Relaxed structures from a DFT study of the aqueous equilibrium [TeF6(OH)]⁻ ⇌ [TeOF6]²⁻ + H⁺

They can include metastable forms and fragments. Learned potentials proposed many of the starting structures.

A dissolved species (6 F, 1 H, 1 O and 1 Te atoms, charge -1, singlet), relaxed in B3LYP-D4 in a continuum of water:
9
pbc="F F F"
Te -0.081 -0.112 0.191
F -0.904 1.225 1.393
F -0.633 -1.556 1.319
F -0.387 -1.182 -1.458
F 1.552 -1.187 -0.153
F -2.011 -0.005 -0.256
F 1.24 0.33 1.599
O 0.474 1.395 -0.874
H 0.751 1.092 -1.763

A dissolved species (6 F, 1 H, 1 O and 1 Te atoms, charge -1, singlet), relaxed in B3LYP-D4 in a continuum of water:
9
pbc="F F F"
Te -0.163 0.071 -0.156
F -0.905 -0.304 1.654
F -1.045 -1.706 -0.211
F 0.273 -0.761 -1.895
F -1.838 0.693 -0.846
F 0.716 1.445 -1.277
F -0.152 1.768 0.872
O 1.564 -0.537 0.445
H 1.55 -0.669 1.415

A dissolved species (6 F, 1 O and 1 Te atoms, charge -2, singlet), relaxed in B3LYP-D4 in a continuum of water:
8
pbc="F F F"
Te 0.01 -0.042 -0.121
F 0.123 1.924 -0.591
F -0.148 0.586 1.704
F -1.286 -1.484 0.459
F 1.071 -1.564 0.689
F -1.871 0.671 -0.331
F 1.94 0.543 0.042
O 0.16 -0.635 -1.851

A dissolved species with 12 outer waters (6 F, 24 H, 13 O and 1 Te atoms, charge -2, singlet), relaxed in B3LYP-D4 in a continuum of water:
44
pbc="F F F"
Te 0.173 1.22 -1.419
F -1.754 1.382 -0.82
F -0.218 3.151 -1.113
F 1.467 -0.057 -2.297
F 1.756 2.277 -2.077
F -0.708 -0.589 -1.55
F -0.526 1.488 -3.19
O 0.86 0.944 0.269
O -3.239 -0.208 2.432
H -2.93 -0.391 3.332
H -2.938 0.718 2.241
O -1.869 -1.8 0.659
H -1.615 -1.216 -0.082
H -2.397 -1.238 1.28
O -3.201 -2.405 -3.213
H -3.875 -2.935 -3.663
H -2.895 -2.975 -2.463
O 2.963 3.517 1.857
H 3.29 2.645 1.538
H 2.042 3.324 2.131
O 0.31 2.541 2.381
H 0.481 1.957 1.599
H 0.452 1.971 3.152
O 3.567 1.036 0.706
H 2.616 0.934 0.464
H 3.741 0.314 1.329
O -2.414 2.305 1.698
H -2.241 2.073 0.764
H -1.513 2.467 2.057
O -2.299 -3.919 -1.094
H -1.363 -4.13 -1.329
H -2.229 -3.241 -0.386
O 0.308 -4.452 -1.848
H 0.913 -3.741 -1.51
H 0.661 -5.276 -1.48
O 1.942 -2.475 -0.919
H 1.57 -2.224 -0.038
H 1.797 -1.677 -1.463
O 0.802 -1.558 1.434
H 0.844 -0.646 1.066
H -0.144 -1.792 1.299
O 2.709 4.586 -0.726
H 2.312 3.836 -1.205
H 2.792 4.259 0.199
